Relaxed structures: Pm-3m Ca3BiN(100) on Pnma Mg2SiO4(010)

2 cells of Ca3BiN(100) on 1 of Mg2SiO4(010), with [001] along [001]; the film is strained by +3.7% and −2.8% in the plane and +0.0% along its normal. The learned potential PET-MAD placed the film on the substrate, for up to three pairs of terminations. DFT then relaxed up to 6 Å on each side of the interface, with the rest of the substrate held and the rest of the film rigid, and the same atoms of each slab alone.

The interface (10 Bi, 30 Ca, 28 Mg, 10 N, 56 O and 14 Si atoms), relaxed in r2SCAN+rVV10:
148
Lattice="4.7394 0 0 0 10.1157 0 0 0 60.48" pbc="T T F"
O 1.062 3.768 7.249
Mg 2.086 5.651 7.395
O 1.823 7.704 7.554
O 1.594 0.414 8.356
O 3.362 4.26 8.512
Si 2.214 9.009 8.51
Mg 2.242 2.263 8.645
Si 0.249 4.173 8.576
O 3.809 9.069 8.637
O 0.855 5.669 8.881
Mg 0.11 7.458 8.971
O 0.948 3.333 9.821
Mg 0.117 0.087 9.889
O 1.416 8.575 9.942
Mg 2.311 5 10.169
O 3.425 1.701 10.257
O 3.618 6.706 10.353
O 1.131 0.96 11.542
Si 2.749 0.947 11.556
Mg 0.035 2.769 11.592
O 3.674 4.487 11.594
O 1.244 5.959 11.624
Si 4.374 5.991 11.61
Mg 2.36 7.91 11.582
O 3.479 9.595 11.572
O 3.432 1.654 12.89
O 3.677 6.712 12.89
Mg 0 0 13.077
Mg 2.37 5.058 13.077
O 1.063 3.404 13.264
O 1.307 8.461 13.264
O 1.316 0.549 14.562
Mg 2.41 2.262 14.562
Si 0.347 4.107 14.562
O 3.471 4.131 14.562
O 1.053 5.607 14.562
Mg 4.699 7.32 14.562
Si 2.022 9.165 14.562
O 3.638 9.189 14.562
O 1.063 3.404 15.86
O 1.307 8.461 15.86
Mg 0 0 16.047
Mg 2.37 5.058 16.047
O 3.432 1.654 16.234
O 3.677 6.712 16.234
O 1.101 0.926 17.532
Si 2.717 0.951 17.532
Mg 0.041 2.796 17.532
O 3.686 4.509 17.532
O 1.268 5.984 17.532
Si 4.392 6.009 17.532
Mg 2.329 7.854 17.532
O 3.423 9.567 17.532
O 3.432 1.654 18.831
O 3.677 6.712 18.831
Mg 0 0 19.018
Mg 2.37 5.058 19.018
O 1.063 3.404 19.204
O 1.307 8.461 19.204
O 1.316 0.549 20.503
Mg 2.41 2.262 20.503
Si 0.347 4.107 20.503
O 3.471 4.131 20.503
O 1.053 5.607 20.503
Mg 4.699 7.32 20.503
Si 2.022 9.165 20.503
O 3.638 9.189 20.503
O 1.063 3.404 21.801
O 1.307 8.461 21.801
Mg 0 0 21.988
Mg 2.37 5.058 21.988
O 3.432 1.654 22.175
O 3.677 6.712 22.175
O 1.111 0.943 23.499
Si 2.725 0.946 23.475
Mg 0.049 2.807 23.464
O 3.689 4.509 23.477
O 1.266 5.999 23.491
Si 4.395 6 23.457
Mg 2.309 7.867 23.482
O 3.428 9.569 23.501
O 3.658 6.706 24.747
O 3.455 1.67 24.759
Mg 2.429 5.097 25.046
Mg 4.713 0.034 25.077
O 1.118 3.5 25.085
O 1.253 8.488 25.136
Mg 2.289 2.306 26.258
Mg 4.658 7.295 26.325
Si 0.427 4.118 26.442
O 1.417 0.557 26.478
O 3.546 4.03 26.474
O 1.058 5.649 26.52
O 3.589 9.08 26.527
Si 1.966 9.151 26.466
O 1.018 3.283 27.692
O 1.328 8.268 27.687
Mg 1.698 6.469 28.416
N 3.811 6.484 28.776
Ca 4.064 8.768 28.833
Ca 3.79 4.167 28.879
Ca 3.901 6.522 31.236
Bi 1.53 3.987 31.316
Bi 1.581 9.146 31.303
Ca 3.934 1.475 31.475
N 3.924 1.498 33.734
Ca 3.92 4.061 33.737
Ca 1.55 6.552 33.691
N 3.92 6.554 33.717
Ca 3.925 9.036 33.73
Ca 1.555 1.49 33.785
Ca 3.922 1.494 36.171
Bi 1.553 4.023 36.171
Ca 3.922 6.552 36.171
Bi 1.553 9.081 36.171
Ca 1.553 1.494 38.611
N 3.922 1.494 38.611
Ca 3.922 4.023 38.611
Ca 1.553 6.552 38.611
N 3.922 6.552 38.611
Ca 3.922 9.081 38.611
Ca 3.922 1.494 41.05
Bi 1.553 4.023 41.05
Ca 3.922 6.552 41.05
Bi 1.553 9.081 41.05
Ca 1.553 1.494 43.49
N 3.922 1.494 43.49
Ca 3.922 4.023 43.49
Ca 1.553 6.552 43.49
N 3.922 6.552 43.49
Ca 3.922 9.081 43.49
Ca 3.922 1.494 45.929
Bi 1.553 4.023 45.929
Ca 3.922 6.552 45.929
Bi 1.553 9.081 45.929
N 3.922 1.481 48.326
Ca 3.923 4.005 48.283
Ca 1.553 6.559 48.339
Ca 1.553 1.497 48.386
N 3.922 6.562 48.382
Ca 3.923 9.112 48.428
Bi 1.55 4.087 50.661
Ca 3.921 6.381 50.685
Ca 3.922 1.794 50.816
Bi 1.55 9.002 50.901
N 3.918 1.465 53.121
Ca 3.922 9.467 53.079
Ca 1.55 2.096 53.238

The strained slab of Pm-3m Ca3BiN(100) alone (10 Bi, 30 Ca and 10 N atoms), relaxed in r2SCAN+rVV10:
50
Lattice="4.7394 0 0 0 10.1157 0 0 0 38.4" pbc="T T F"
Ca 1.547 7.107 7.014
N 3.919 6.488 7.127
Ca 3.918 4.371 7.217
Bi 1.549 3.93 9.349
Ca 3.918 6.852 9.434
Ca 3.919 1.322 9.566
Bi 1.549 9.143 9.576
Ca 3.919 4.055 11.814
Ca 1.549 1.491 11.907
N 3.919 1.5 11.866
N 3.919 6.54 11.894
Ca 1.549 6.56 11.858
Ca 3.919 9.064 11.958
Ca 3.919 1.492 14.318
Bi 1.55 4.021 14.318
Ca 3.919 6.55 14.318
Bi 1.55 9.079 14.318
Ca 1.55 1.492 16.757
N 3.919 1.492 16.757
Ca 3.919 4.021 16.757
Ca 1.55 6.55 16.757
N 3.919 6.55 16.757
Ca 3.919 9.079 16.757
Ca 3.919 1.492 19.197
Bi 1.55 4.021 19.197
Ca 3.919 6.55 19.197
Bi 1.55 9.079 19.197
Ca 1.55 1.492 21.636
N 3.919 1.492 21.636
Ca 3.919 4.021 21.636
Ca 1.55 6.55 21.636
N 3.919 6.55 21.636
Ca 3.919 9.079 21.636
Ca 3.919 1.492 24.076
Bi 1.55 4.021 24.076
Ca 3.919 6.55 24.076
Bi 1.55 9.079 24.076
Ca 3.92 4.003 26.429
Ca 1.55 1.495 26.532
N 3.92 1.479 26.473
Ca 1.55 6.557 26.486
N 3.919 6.56 26.529
Ca 3.92 9.11 26.574
Bi 1.547 4.085 28.808
Ca 3.918 6.379 28.831
Ca 3.919 1.792 28.962
Bi 1.547 9 29.048
Ca 3.919 9.465 31.226
N 3.915 1.463 31.267
Ca 1.547 2.094 31.385

The interface (10 Bi, 30 Ca, 28 Mg, 10 N, 56 O and 14 Si atoms), relaxed in r2SCAN+rVV10:
148
Lattice="4.7394 0 0 0 10.1157 0 0 0 60.48" pbc="T T F"
O 1.062 3.768 6.854
Mg 2.086 5.651 7
O 1.823 7.704 7.158
O 1.594 0.414 7.96
O 3.362 4.26 8.116
Si 2.214 9.009 8.114
Mg 2.242 2.263 8.249
Si 0.249 4.173 8.18
O 3.809 9.069 8.241
O 0.855 5.669 8.485
Mg 0.11 7.458 8.575
O 0.948 3.333 9.426
Mg 0.117 0.087 9.493
O 1.416 8.575 9.547
Mg 2.311 5 9.773
O 3.425 1.701 9.861
O 3.618 6.706 9.957
O 1.131 0.96 11.146
Si 2.749 0.947 11.16
Mg 0.035 2.769 11.196
O 3.674 4.487 11.198
O 1.244 5.959 11.229
Si 4.374 5.991 11.214
Mg 2.36 7.91 11.186
O 3.479 9.595 11.177
O 3.432 1.654 12.494
O 3.677 6.712 12.494
Mg 0 0 12.681
Mg 2.37 5.058 12.681
O 1.063 3.404 12.868
O 1.307 8.461 12.868
O 1.316 0.549 14.166
Mg 2.41 2.262 14.166
Si 0.347 4.107 14.166
O 3.471 4.131 14.166
O 1.053 5.607 14.166
Mg 4.699 7.32 14.166
Si 2.022 9.165 14.166
O 3.638 9.189 14.166
O 1.063 3.404 15.465
O 1.307 8.461 15.465
Mg 0 0 15.651
Mg 2.37 5.058 15.651
O 3.432 1.654 15.838
O 3.677 6.712 15.838
O 1.101 0.926 17.137
Si 2.717 0.951 17.137
Mg 0.041 2.796 17.137
O 3.686 4.509 17.137
O 1.268 5.984 17.137
Si 4.392 6.009 17.137
Mg 2.329 7.854 17.137
O 3.423 9.567 17.137
O 3.432 1.654 18.435
O 3.677 6.712 18.435
Mg 0 0 18.622
Mg 2.37 5.058 18.622
O 1.063 3.404 18.809
O 1.307 8.461 18.809
O 1.316 0.549 20.107
Mg 2.41 2.262 20.107
Si 0.347 4.107 20.107
O 3.471 4.131 20.107
O 1.053 5.607 20.107
Mg 4.699 7.32 20.107
Si 2.022 9.165 20.107
O 3.638 9.189 20.107
O 1.063 3.404 21.405
O 1.307 8.461 21.405
Mg 0 0 21.592
Mg 2.37 5.058 21.592
O 3.432 1.654 21.779
O 3.677 6.712 21.779
Mg 0.025 2.792 23.044
O 1.119 0.948 23.104
Si 2.733 0.943 23.082
O 3.654 4.502 23.082
O 1.25 5.983 23.097
Si 4.375 5.99 23.075
Mg 2.336 7.885 23.076
O 3.45 9.578 23.092
O 3.453 1.693 24.359
O 3.674 6.671 24.391
Mg 2.331 5.087 24.598
Mg 0.025 0.033 24.7
O 0.988 3.471 24.721
O 1.338 8.498 24.709
Mg 2.248 2.273 25.841
Mg 0.09 7.406 25.887
O 3.696 9.062 26.024
O 1.494 0.528 26.084
Si 0.286 4.066 26.088
O 3.405 4.08 26.142
Si 2.097 9.136 26.056
O 0.975 5.576 26.178
O 1.475 8.205 27.24
O 1.042 3.257 27.278
Mg 2.203 4.813 27.664
Ca 1.669 8.008 29.334
Bi 4.071 5.857 29.553
Ca 4.045 3.205 31.465
Ca 1.669 5.454 31.709
N 1.652 8.483 31.739
N 1.674 3.073 31.93
Ca 4.023 8.096 31.905
Ca 1.663 0.699 32.048
Ca 1.67 3.209 34.249
Bi 4.034 0.628 34.268
Bi 4.036 5.716 34.26
Ca 1.66 8.204 34.268
Ca 1.665 0.65 36.688
N 1.665 3.179 36.688
Ca 4.035 3.179 36.688
Ca 1.665 5.708 36.688
N 1.665 8.237 36.688
Ca 4.035 8.237 36.688
Bi 4.035 0.65 39.127
Ca 1.665 3.179 39.127
Bi 4.035 5.708 39.127
Ca 1.665 8.237 39.127
Ca 1.665 0.65 41.566
N 1.665 3.179 41.566
Ca 4.035 3.179 41.566
Ca 1.665 5.708 41.566
N 1.665 8.237 41.566
Ca 4.035 8.237 41.566
Bi 4.035 0.65 44.006
Ca 1.665 3.179 44.006
Bi 4.035 5.708 44.006
Ca 1.665 8.237 44.006
Ca 1.665 0.65 46.446
N 1.665 3.179 46.446
Ca 4.035 3.179 46.446
Ca 1.665 5.708 46.446
N 1.665 8.237 46.446
Ca 4.035 8.237 46.446
Bi 4.032 0.657 48.846
Bi 4.032 5.681 48.838
Ca 1.664 3.15 48.867
Ca 1.664 8.287 48.898
Ca 1.664 5.777 51.065
Ca 4.033 3.049 51.229
N 1.661 8.143 51.225
N 1.663 3.445 51.412
Ca 1.664 0.42 51.453
Ca 4.034 8.324 51.723
Bi 4.028 0.891 53.655
Ca 1.659 2.903 53.653

The strained slab of Pm-3m Ca3BiN(100) alone (10 Bi, 30 Ca and 10 N atoms), relaxed in r2SCAN+rVV10:
50
Lattice="4.7394 0 0 0 10.1157 0 0 0 38.4" pbc="T T F"
Bi 4.056 5.91 7.104
Ca 1.686 7.919 7.091
Ca 4.056 3.264 9.102
Ca 1.686 5.456 9.302
N 1.686 8.492 9.32
Ca 4.056 8.093 9.535
N 1.686 3.065 9.553
Ca 1.686 0.709 9.702
Bi 4.056 0.621 11.905
Ca 1.686 3.222 11.882
Bi 4.056 5.715 11.887
Ca 1.686 8.198 11.913
Ca 1.686 0.646 14.32
N 1.686 3.175 14.32
Ca 4.056 3.175 14.32
Ca 1.686 5.704 14.32
N 1.686 8.233 14.32
Ca 4.056 8.233 14.32
Bi 4.056 0.646 16.759
Ca 1.686 3.175 16.759
Bi 4.056 5.704 16.759
Ca 1.686 8.233 16.759
Ca 1.686 0.646 19.199
N 1.686 3.175 19.199
Ca 4.056 3.175 19.199
Ca 1.686 5.704 19.199
N 1.686 8.233 19.199
Ca 4.056 8.233 19.199
Bi 4.056 0.646 21.638
Ca 1.686 3.175 21.638
Bi 4.056 5.704 21.638
Ca 1.686 8.233 21.638
Ca 1.686 0.646 24.078
N 1.686 3.175 24.078
Ca 4.056 3.175 24.078
Ca 1.686 5.704 24.078
N 1.686 8.233 24.078
Ca 4.056 8.233 24.078
Bi 4.053 0.652 26.478
Ca 1.685 3.146 26.5
Bi 4.052 5.677 26.47
Ca 1.685 8.282 26.53
Ca 1.685 5.772 28.697
Ca 4.053 3.044 28.861
N 1.682 8.139 28.857
N 1.683 3.441 29.045
Ca 1.684 0.415 29.086
Ca 4.054 8.319 29.355
Bi 4.049 0.886 31.287
Ca 1.68 2.898 31.285
